Relaxed crystal structures

Cu2PtRuO5 (P2/m), relaxed in r2SCAN:
{"group": "P2/m", "cell": {"a": 3.577, "b": 6.152, "c": 5.205, "beta": 100.7}, "sites": [["Cu", "2i", 0, 0.2389, 0], ["Pt", "1g", 0.5, 0, 0.5], ["Ru", "1h", 0.5, 0.5, 0.5], ["O", "1f", 0, 0.5, 0.5], ["O", "4o", 0.4417, 0.2458, 0.2464]]}

Cu2PtRuO5 (P2/m), relaxed in r2SCAN:
{"group": "P2/m", "cell": {"a": 6.108, "b": 3.074, "c": 10.887, "beta": 96.76}, "sites": [["Ru", "1a", 0, 0, 0], ["Ru", "1e", 0.5, 0.5, 0], ["Cu", "2m", 0.7018, 0, 0.2684], ["Pt", "2n", 0.1895, 0.5, 0.2712], ["Cu", "1g", 0.5, 0, 0.5], ["Cu", "1f", 0, 0.5, 0.5], ["O", "2m", 0.9968, 0, 0.1959], ["O", "2n", 0.1938, 0.5, 0.0095], ["O", "2m", 0.5386, 0, 0.1132], ["O", "2m", 0.39, 0, 0.3315], ["O", "2m", 0.7951, 0, 0.4416]]}

Cu2PtRuO5 (P-1), relaxed in r2SCAN:
{"group": "P-1", "cell": {"a": 5.286, "b": 4.455, "c": 9.137, "alpha": 76.37, "beta": 102.05, "gamma": 89.14}, "sites": [["Pt", "2i", 0.0395, 0.1826, 0.1174], ["Cu", "2i", 0.538, 0.684, 0.1198], ["Cu", "2i", 0.1075, 0.5551, 0.3457], ["Ru", "2i", 0.6189, 0.0697, 0.3582], ["O", "2i", 0.2569, 0.4926, 0.0011], ["O", "2i", 0.3276, 0.8559, 0.2372], ["O", "2i", 0.8262, 0.8789, 0.2309], ["O", "2i", 0.8569, 0.3137, 0.4304], ["O", "2i", 0.3697, 0.2387, 0.454]]}

Cu2PtRuO5 (P1), relaxed in r2SCAN:
{"group": "P1", "cell": {"a": 6.183, "b": 6.98, "c": 9.769, "alpha": 94.82, "beta": 94.88, "gamma": 91.08}, "sites": [["Cu", "1a", 0, 0, 0], ["Cu", "1a", 0.0002, 0.7675, 0.7512], ["Cu", "1a", 0.5737, 0.3801, 0.5743], ["Cu", "1a", 0.5764, 0.8804, 0.0748], ["Cu", "1a", 0.5782, 0.6298, 0.8234], ["Cu", "1a", 0.5809, 0.1308, 0.3242], ["Cu", "1a", 0.9964, 0.2599, 0.2489], ["Cu", "1a", 0.9984, 0.5039, 0.5048], ["Pt", "1a", 0.6004, 0.1233, 0.8178], ["Pt", "1a", 0.6025, 0.8718, 0.5681], ["Pt", "1a", 0.6026, 0.6237, 0.3182], ["Pt", "1a", 0.6056, 0.3709, 0.0682], ["Ru", "1a", 0.165, 0.3076, 0.8171], ["Ru", "1a", 0.1658, 0.8074, 0.315], ["Ru", "1a", 0.1669, 0.0522, 0.5576], ["Ru", "1a", 0.1688, 0.5507, 0.0557], ["O", "1a", 0.0642, 0.5723, 0.8623], ["O", "1a", 0.0656, 0.0703, 0.3617], ["O", "1a", 0.078, 0.3131, 0.619], ["O", "1a", 0.08, 0.8121, 0.116], ["O", "1a", 0.2856, 0.0485, 0.7642], ["O", "1a", 0.288, 0.549, 0.2621], ["O", "1a", 0.2886, 0.7917, 0.5179], ["O", "1a", 0.2917, 0.2898, 0.0195], ["O", "1a", 0.4716, 0.123, 0.5034], ["O", "1a", 0.4716, 0.376, 0.756], ["O", "1a", 0.4747, 0.6216, 0.0043], ["O", "1a", 0.4756, 0.8755, 0.2557], ["O", "1a", 0.688, 0.8785, 0.8978], ["O", "1a", 0.6908, 0.3798, 0.3994], ["O", "1a", 0.6946, 0.6276, 0.6476], ["O", "1a", 0.7009, 0.1274, 0.148], ["O", "1a", 0.918, 0.1836, 0.8755], ["O", "1a", 0.9176, 0.9354, 0.6197], ["O", "1a", 0.9197, 0.6833, 0.3755], ["O", "1a", 0.9207, 0.4372, 0.1214]]}

Cu2PtRuO5 (P2/m), relaxed in r2SCAN:
{"group": "P2/m", "cell": {"a": 6.186, "b": 3.081, "c": 42.575, "beta": 90.4}, "sites": [["Ru", "2m", 0.25, 0, 0.0363], ["Ru", "2n", 0.7505, 0.5, 0.0388], ["Ru", "2m", 0.7374, 0, 0.1135], ["Ru", "2n", 0.2394, 0.5, 0.1114], ["Cu", "2m", 0.3824, 0, 0.1803], ["Cu", "2m", 0.1336, 0, 0.2389], ["Cu", "2m", 0.8807, 0, 0.2962], ["Cu", "2m", 0.6328, 0, 0.3555], ["Cu", "2m", 0.3787, 0, 0.4129], ["Cu", "2m", 0.1245, 0, 0.4703], ["Pt", "2n", 0.8749, 0.5, 0.1814], ["Cu", "2n", 0.6342, 0.5, 0.238], ["Pt", "2n", 0.3856, 0.5, 0.2965], ["Pt", "2n", 0.1279, 0.5, 0.3554], ["Cu", "2n", 0.8789, 0.5, 0.4128], ["Pt", "2n", 0.6292, 0.5, 0.4705], ["O", "2n", 0.4449, 0.5, 0.0378], ["O", "2n", 0.0554, 0.5, 0.0365], ["O", "2m", 0.7471, 0, 0.0092], ["O", "2m", 0.7548, 0, 0.0683], ["O", "2n", 0.9346, 0.5, 0.1147], ["O", "2n", 0.546, 0.5, 0.1114], ["O", "2m", 0.2381, 0, 0.0819], ["O", "2m", 0.2621, 0, 0.1402], ["O", "2m", 0.6965, 0, 0.1632], ["O", "2m", 0.0642, 0, 0.1958], ["O", "2m", 0.4402, 0, 0.2246], ["O", "2m", 0.8276, 0, 0.2523], ["O", "2m", 0.1926, 0, 0.283], ["O", "2m", 0.5773, 0, 0.3106], ["O", "2m", 0.9365, 0, 0.3413], ["O", "2m", 0.3217, 0, 0.3688], ["O", "2m", 0.6842, 0, 0.3998], ["O", "2m", 0.0731, 0, 0.4261], ["O", "2m", 0.4355, 0, 0.4572], ["O", "2m", 0.8208, 0, 0.4846]]}

Cu2PtRuO5 (P-1), relaxed in r2SCAN:
{"group": "P-1", "cell": {"a": 6.893, "b": 6.084, "c": 21.656, "alpha": 90.02, "beta": 82.79, "gamma": 63.88}, "sites": [["Ru", "2i", 0.6968, 0.6516, 0.0814], ["Ru", "2i", 0.6976, 0.1513, 0.0814], ["Ru", "2i", 0.2065, 0.15, 0.0687], ["Ru", "2i", 0.206, 0.6437, 0.0687], ["Cu", "2i", 0.282, 0.8581, 0.2029], ["Cu", "2i", 0.2739, 0.3659, 0.207], ["Cu", "2i", 0.7734, 0.8637, 0.2089], ["Cu", "2i", 0.7822, 0.3602, 0.2059], ["Pt", "2i", 0.9691, 0.0204, 0.3227], ["Cu", "2i", 0.9716, 0.5152, 0.3211], ["Pt", "2i", 0.4707, 0.0185, 0.3212], ["Cu", "2i", 0.4622, 0.522, 0.3248], ["Cu", "2i", 0.6563, 0.1719, 0.4409], ["Pt", "2i", 0.657, 0.6729, 0.4405], ["Cu", "2i", 0.1559, 0.1734, 0.4407], ["Pt", "2i", 0.157, 0.6725, 0.4407], ["O", "2i", 0.8946, 0.8015, 0.0846], ["O", "2i", 0.8947, 0.3043, 0.0848], ["O", "2i", 0.5117, 0.9947, 0.069], ["O", "2i", 0.5116, 0.4934, 0.0689], ["O", "2i", 0.2224, 0.8888, 0.01], ["O", "2i", 0.2228, 0.3885, 0.0087], ["O", "2i", 0.1961, 0.9022, 0.1242], ["O", "2i", 0.2033, 0.3983, 0.1271], ["O", "2i", 0.6055, 0.6954, 0.1746], ["O", "2i", 0.6137, 0.1952, 0.174], ["O", "2i", 0.9559, 0.0233, 0.2317], ["O", "2i", 0.9459, 0.5277, 0.2348], ["O", "2i", 0.2975, 0.8497, 0.2922], ["O", "2i", 0.2964, 0.3634, 0.2944], ["O", "2i", 0.6456, 0.6728, 0.3479], ["O", "2i", 0.6422, 0.1882, 0.3514], ["O", "2i", 0.9782, 0.0185, 0.4158], ["O", "2i", 0.9842, 0.5041, 0.4109], ["O", "2i", 0.33, 0.8418, 0.4699], ["O", "2i", 0.3346, 0.3269, 0.4663]]}

Cu2PtRuO5 (P2/m), relaxed in r2SCAN:
{"group": "P2/m", "cell": {"a": 6.154, "b": 3.082, "c": 21.553, "beta": 98.12}, "sites": [["Cu", "2m", 0.0269, 0, 0.3214], ["Cu", "2m", 0.2785, 0, 0.7963], ["Cu", "2m", 0.3422, 0, 0.4405], ["Cu", "2n", 0.2268, 0.5, 0.2098], ["Pt", "2n", 0.1573, 0.5, 0.5594], ["Pt", "2n", 0.4745, 0.5, 0.6781], ["Ru", "2m", 0.3046, 0, 0.0814], ["Ru", "2n", 0.2036, 0.5, 0.9318], ["O", "2m", 0.0193, 0, 0.4112], ["O", "2m", 0.0445, 0, 0.2351], ["O", "2m", 0.1967, 0, 0.8752], ["O", "2m", 0.2234, 0, 0.9906], ["O", "2m", 0.2995, 0, 0.7073], ["O", "2m", 0.3353, 0, 0.5303], ["O", "2m", 0.3488, 0, 0.3511], ["O", "2m", 0.3948, 0, 0.1757], ["O", "2n", 0.1088, 0.5, 0.0849], ["O", "2n", 0.4902, 0.5, 0.07]]}

Cu2PtRuO5 (P2/m), relaxed in r2SCAN:
{"group": "P2/m", "cell": {"a": 6.223, "b": 3.041, "c": 42.815, "beta": 90.67}, "sites": [["Ru", "2m", 0.2502, 0, 0.035], ["Ru", "2n", 0.7515, 0.5, 0.0398], ["Ru", "2m", 0.7372, 0, 0.1151], ["Ru", "2n", 0.2389, 0.5, 0.1099], ["Cu", "2m", 0.3905, 0, 0.1774], ["Cu", "2m", 0.1482, 0, 0.2362], ["Pt", "2m", 0.898, 0, 0.2956], ["Cu", "2m", 0.6487, 0, 0.3552], ["Pt", "2m", 0.3977, 0, 0.4153], ["Cu", "2m", 0.1283, 0, 0.4727], ["Cu", "2n", 0.8898, 0.5, 0.1796], ["Pt", "2n", 0.6439, 0.5, 0.2358], ["Cu", "2n", 0.3987, 0.5, 0.2954], ["Pt", "2n", 0.1504, 0.5, 0.3552], ["Cu", "2n", 0.9016, 0.5, 0.4131], ["Cu", "2n", 0.6338, 0.5, 0.4723], ["O", "2n", 0.4471, 0.5, 0.0379], ["O", "2n", 0.0537, 0.5, 0.0357], ["O", "2m", 0.7445, 0, 0.01], ["O", "2m", 0.759, 0, 0.0695], ["O", "2n", 0.9367, 0.5, 0.1168], ["O", "2n", 0.5444, 0.5, 0.1105], ["O", "2m", 0.233, 0, 0.0804], ["O", "2m", 0.265, 0, 0.1383], ["O", "2m", 0.7026, 0, 0.1627], ["O", "2m", 0.083, 0, 0.1931], ["O", "2m", 0.4528, 0, 0.2218], ["O", "2m", 0.839, 0, 0.2494], ["O", "2m", 0.2106, 0, 0.2806], ["O", "2m", 0.5863, 0, 0.3106], ["O", "2m", 0.9554, 0, 0.342], ["O", "2m", 0.3447, 0, 0.3685], ["O", "2m", 0.7099, 0, 0.4001], ["O", "2m", 0.0842, 0, 0.428], ["O", "2m", 0.4392, 0, 0.462], ["O", "2m", 0.8242, 0, 0.4829]]}

Cu2PtRuO5 (Cmmm), relaxed in r2SCAN:
{"group": "Cmmm", "cell": {"a": 6.109, "b": 21.866, "c": 3.101}, "sites": [["Ru", "2a", 0, 0, 0], ["Ru", "2c", 0.5, 0, 0.5], ["Cu", "8p", 0.2546, 0.1307, 0], ["Pt", "4j", 0, 0.2534, 0.5], ["O", "4h", 0.1957, 0, 0.5], ["O", "4i", 0, 0.0854, 0], ["O", "4i", 0, 0.4363, 0], ["O", "4i", 0, 0.1945, 0], ["O", "4i", 0, 0.3145, 0]]}

Cu2PtRuO5 (Pm), relaxed in r2SCAN:
{"group": "Pm", "cell": {"a": 6.2, "b": 3.035, "c": 32.709, "beta": 89.9}, "sites": [["Ru", "1a", 0.5, 0, 0], ["Ru", "1b", 0, 0.5, 0], ["Ru", "1a", 0.0093, 0, 0.0972], ["Ru", "1a", -0.0095, 0, 0.9028], ["Ru", "1b", 0.5094, 0.5, 0.1005], ["Ru", "1b", 0.4904, 0.5, 0.8994], ["Cu", "1a", 0.2536, 0, 0.187], ["Cu", "1a", 0.7591, 0, 0.1872], ["Cu", "1a", 0.2411, 0, 0.8126], ["Cu", "1a", 0.7474, 0, 0.8128], ["Cu", "1b", -0.004, 0.5, 0.2653], ["Pt", "1b", 0.504, 0.5, 0.2635], ["Cu", "1b", -0.0058, 0.5, 0.7344], ["Pt", "1b", 0.4938, 0.5, 0.7366], ["Pt", "1a", 0.2397, 0, 0.3434], ["Cu", "1a", 0.75, 0, 0.3436], ["Pt", "1a", 0.2417, 0, 0.6563], ["Cu", "1a", 0.7462, 0, 0.6562], ["Cu", "1b", -0.0064, 0.5, 0.4228], ["Pt", "1b", 0.5005, 0.5, 0.4222], ["Cu", "1b", -0.0091, 0.5, 0.5789], ["Cu", "1b", 0.5, 0.5, 0.5791], ["Pt", "1a", 0.243, 0, 0.5014], ["Cu", "1a", 0.7481, 0, 0.5017], ["O", "1b", 0.3038, 0.5, 0.0007], ["O", "1b", 0.6962, 0.5, -0.0007], ["O", "1a", 0.0001, 0, 0.038], ["O", "1a", -0.0002, 0, 0.9619], ["O", "1a", 0.5072, 0, 0.0603], ["O", "1a", 0.4927, 0, 0.9397], ["O", "1b", 0.2059, 0.5, 0.0975], ["O", "1b", 0.8116, 0.5, 0.0984], ["O", "1b", 0.1882, 0.5, 0.9016], ["O", "1b", 0.794, 0.5, 0.9025], ["O", "1a", 0.0059, 0, 0.1547], ["O", "1a", -0.0055, 0, 0.8453], ["O", "1a", 0.5045, 0, 0.1444], ["O", "1a", 0.4955, 0, 0.8556], ["O", "1a", 0.0096, 0, 0.2276], ["O", "1a", -0.0086, 0, 0.7724], ["O", "1a", 0.5072, 0, 0.2227], ["O", "1a", 0.4932, 0, 0.7774], ["O", "1a", -0.0154, 0, 0.305], ["O", "1a", -0.0152, 0, 0.6948], ["O", "1a", 0.5001, 0, 0.3044], ["O", "1a", 0.4972, 0, 0.6957], ["O", "1a", -0.0127, 0, 0.3832], ["O", "1a", -0.0122, 0, 0.6173], ["O", "1a", 0.5012, 0, 0.3816], ["O", "1a", 0.5028, 0, 0.6179], ["O", "1a", -0.0114, 0, 0.462], ["O", "1a", -0.0115, 0, 0.5402], ["O", "1a", 0.5013, 0, 0.4627], ["O", "1a", 0.5008, 0, 0.5402]]}

Cu2PtRuO5 (P-1), relaxed in r2SCAN+U:
{"group": "P-1", "cell": {"a": 6.918, "b": 6.109, "c": 21.706, "alpha": 90.36, "beta": 82.83, "gamma": 63.79}, "sites": [["Ru", "2i", 0.6973, 0.6519, 0.08], ["Ru", "2i", 0.6979, 0.1515, 0.0806], ["Ru", "2i", 0.2066, 0.1486, 0.0692], ["Ru", "2i", 0.2049, 0.6492, 0.0699], ["Cu", "2i", 0.2812, 0.8614, 0.2052], ["Cu", "2i", 0.2773, 0.3637, 0.2069], ["Cu", "2i", 0.776, 0.8604, 0.208], ["Cu", "2i", 0.7886, 0.3593, 0.2042], ["Pt", "2i", 0.9689, 0.0191, 0.3237], ["Cu", "2i", 0.9745, 0.5119, 0.3212], ["Pt", "2i", 0.4719, 0.0163, 0.3217], ["Cu", "2i", 0.4619, 0.5208, 0.3261], ["Cu", "2i", 0.6564, 0.171, 0.4413], ["Pt", "2i", 0.6578, 0.6719, 0.4405], ["Cu", "2i", 0.1562, 0.1728, 0.441], ["Pt", "2i", 0.1574, 0.6717, 0.4409], ["O", "2i", 0.8928, 0.8038, 0.0874], ["O", "2i", 0.8912, 0.3048, 0.0887], ["O", "2i", 0.5128, 0.9939, 0.0672], ["O", "2i", 0.5133, 0.496, 0.0675], ["O", "2i", 0.2201, 0.8899, 0.0094], ["O", "2i", 0.2155, 0.3914, 0.0104], ["O", "2i", 0.1998, 0.9035, 0.127], ["O", "2i", 0.2051, 0.3993, 0.1265], ["O", "2i", 0.6081, 0.6968, 0.174], ["O", "2i", 0.6097, 0.1985, 0.1742], ["O", "2i", 0.9526, 0.023, 0.2332], ["O", "2i", 0.952, 0.5238, 0.2346], ["O", "2i", 0.2974, 0.848, 0.2937], ["O", "2i", 0.2987, 0.3591, 0.2947], ["O", "2i", 0.6465, 0.672, 0.3481], ["O", "2i", 0.6432, 0.1856, 0.3515], ["O", "2i", 0.9787, 0.0164, 0.4166], ["O", "2i", 0.9842, 0.5041, 0.4115], ["O", "2i", 0.3314, 0.8399, 0.4694], ["O", "2i", 0.3343, 0.3277, 0.4666]]}

Cu2PtRuO5 (P2/m), relaxed in r2SCAN:
{"group": "P2/m", "cell": {"a": 6.215, "b": 2.955, "c": 21.89, "beta": 92.8}, "sites": [["Cu", "1a", 0, 0, 0], ["Cu", "1c", 0, 0, 0.5], ["Cu", "1d", 0.5, 0, 0], ["Cu", "1h", 0.5, 0.5, 0.5], ["Cu", "2m", 0.226, 0, 0.3846], ["Cu", "2n", 0.2803, 0.5, 0.1171], ["Pt", "2n", 0.2197, 0.5, 0.8834], ["Pt", "2n", 0.2777, 0.5, 0.6163], ["Ru", "2m", 0.4537, 0, 0.7566], ["Ru", "2n", 0.0464, 0.5, 0.2577], ["O", "2m", 0.152, 0, 0.7499], ["O", "2m", 0.2479, 0, 0.2591], ["O", "2n", 0.0243, 0.5, 0.0576], ["O", "2n", 0.0335, 0.5, 0.3532], ["O", "2n", 0.0492, 0.5, 0.17], ["O", "2n", 0.1921, 0.5, 0.5252], ["O", "2n", 0.4174, 0.5, 0.4149], ["O", "2n", 0.4348, 0.5, 0.6964], ["O", "2n", 0.4649, 0.5, 0.823], ["O", "2n", 0.4915, 0.5, 0.941]]}
